Relaxed structures: Pm-3m MgAu(110) on R-3m YOF(0001)

4 cells of MgAu(110) on 5 of YOF(0001), with [001] along [10-10]; the film is strained by +2.9% and +0.8% in the plane and −0.9% along its normal. The learned potential PET-MAD placed the film on the substrate, for up to three pairs of terminations. DFT then relaxed up to 6 Å on each side of the interface, with the rest of the substrate held and the rest of the film rigid, and the same atoms of each slab alone.

The interface (20 Au, 30 F, 20 Mg, 30 O and 30 Y atoms), relaxed in r2SCAN+rVV10:
130
Lattice="0 6.5576 0 -9.4651 -3.2788 0 0 0 43.2" pbc="T T F"
F -7.569 -2.182 7.155
F -9.463 1.097 7.155
F -5.676 1.097 7.155
F -1.891 1.097 7.155
F -3.784 4.375 7.155
Y -5.679 -1.093 8.217
Y -7.572 2.186 8.217
Y -3.786 2.186 8.217
Y 0 2.185 8.217
Y -1.893 5.464 8.217
O -9.464 -3.279 8.788
O -7.571 0 8.788
O -3.784 0 8.788
O -5.678 3.279 8.788
O -1.891 3.279 8.788
O -5.679 -1.092 10.473
O -7.572 2.186 10.473
O -3.786 2.186 10.473
O 0.001 2.186 10.473
O -1.893 5.465 10.473
Y -7.573 0.001 11.036
Y -3.787 0 11.036
Y -0.001 0 11.036
Y -5.68 3.279 11.036
Y -1.894 3.279 11.036
F -7.572 -2.186 12.095
F -5.679 1.093 12.095
F -1.893 1.093 12.095
F -3.786 4.372 12.095
F 0 4.372 12.095
F -7.572 0 13.452
F -3.786 0 13.452
F 0 0 13.452
F -5.679 3.279 13.452
F -1.893 3.279 13.452
Y -7.572 -2.186 14.498
Y -5.679 1.093 14.498
Y -1.893 1.093 14.498
Y -3.786 4.372 14.498
Y 0 4.372 14.498
O -5.679 -1.093 15.054
O -7.572 2.186 15.054
O -3.786 2.186 15.054
O 0 2.186 15.054
O -1.893 5.465 15.054
O -7.572 -2.186 16.77
O -5.679 1.093 16.77
O -1.893 1.093 16.77
O -3.786 4.372 16.77
O 0 4.372 16.77
Y -5.679 -1.093 17.326
Y -7.572 2.186 17.326
Y -3.786 2.186 17.326
Y 0 2.186 17.326
Y -1.893 5.465 17.326
F -7.572 0 18.372
F -3.786 0 18.372
F 0 0 18.372
F -5.679 3.279 18.372
F -1.893 3.279 18.372
F -9.463 -1.085 19.74
F -5.679 -1.12 19.735
F -7.586 2.193 19.733
F -3.772 2.193 19.734
F -1.895 5.472 19.74
Y -7.575 0.017 20.771
Y -3.784 0.016 20.771
Y -0.024 0.002 20.804
Y -5.679 3.247 20.765
Y -1.868 3.281 20.805
O -5.679 1.073 21.297
O -7.582 -2.197 21.352
O -1.88 1.116 21.359
O -3.776 4.36 21.353
O -0.013 4.396 21.359
O -7.582 0.069 22.992
O -3.778 0.068 22.992
O -5.679 3.185 23.019
O -0.06 -0.002 23.128
O -1.83 3.275 23.127
Y -7.528 -2.2 23.561
Y -5.679 1.057 23.642
Y -3.829 4.358 23.562
Y -9.427 1.078 23.667
Y -1.932 1.076 23.664
F -5.68 -1.127 24.337
F -7.662 2.249 24.756
F -3.693 2.251 24.755
F -8.91 -0.99 24.889
F -2.434 5.566 24.879
Mg -8.147 -0.872 26.824
Mg -3.202 -0.873 26.822
Mg -7.948 2.368 26.811
Mg -3.397 2.37 26.808
Au -5.667 0.635 27.024
Au -5.678 4.122 27.032
Au -0.98 0.773 27.081
Au -0.903 4.061 27.079
Au -8.052 -2.523 29.106
Au -3.295 4.032 29.105
Au -8.011 0.746 29.154
Au -3.34 0.749 29.159
Mg -5.676 2.399 29.18
Mg -0.956 2.398 29.249
Mg -5.674 -0.904 29.267
Mg -0.928 5.678 29.252
Mg -8.04 -0.888 31.475
Mg -3.307 -0.888 31.475
Au -5.674 0.752 31.475
Au -0.941 0.752 31.475
Mg -8.04 2.391 31.475
Mg -3.307 2.391 31.475
Au -5.674 4.03 31.475
Au -0.941 4.03 31.475
Au -8.046 -2.529 33.742
Mg -5.678 -0.886 33.749
Au -8.046 0.75 33.742
Au -3.314 0.75 33.742
Mg -5.678 2.392 33.749
Mg -0.945 2.392 33.749
Au -3.314 4.029 33.742
Mg -0.945 5.671 33.749
Au -5.683 0.752 35.922
Au -0.95 0.752 35.922
Au -5.683 4.03 35.922
Au -0.95 4.03 35.922
Mg -8.047 -0.887 36.048
Mg -3.314 -0.887 36.048
Mg -8.047 2.392 36.048
Mg -3.314 2.392 36.048

The strained slab of Pm-3m MgAu(110) alone (20 Au and 20 Mg atoms), relaxed in r2SCAN+rVV10:
40
Lattice="0 6.5576 0 -9.4651 -3.2788 0 0 0 22.4" pbc="T T F"
Mg -8.051 -0.873 6.626
Mg -3.319 -0.873 6.626
Mg -8.051 2.406 6.626
Mg -3.319 2.406 6.626
Au -5.686 0.765 6.749
Au -0.953 0.765 6.749
Au -5.686 4.044 6.749
Au -0.953 4.044 6.749
Au -8.047 -2.514 8.93
Mg -5.681 -0.873 8.928
Au -8.047 0.765 8.93
Au -3.315 0.765 8.93
Mg -5.681 2.406 8.928
Mg -0.949 2.405 8.928
Au -3.315 4.044 8.93
Mg -0.949 5.684 8.928
Mg -8.046 -0.874 11.201
Mg -3.314 -0.874 11.201
Au -5.68 0.765 11.201
Au -0.948 0.765 11.201
Mg -8.046 2.405 11.201
Mg -3.314 2.405 11.201
Au -5.68 4.044 11.201
Au -0.948 4.044 11.201
Au -8.053 -2.515 13.467
Mg -5.684 -0.873 13.475
Au -8.053 0.764 13.467
Au -3.321 0.764 13.467
Mg -5.684 2.406 13.475
Mg -0.952 2.406 13.475
Au -3.321 4.043 13.467
Mg -0.952 5.685 13.475
Au -5.689 0.765 15.648
Au -0.957 0.765 15.648
Au -5.689 4.044 15.648
Au -0.957 4.044 15.648
Mg -8.053 -0.873 15.774
Mg -3.321 -0.873 15.774
Mg -8.053 2.406 15.774
Mg -3.321 2.406 15.774
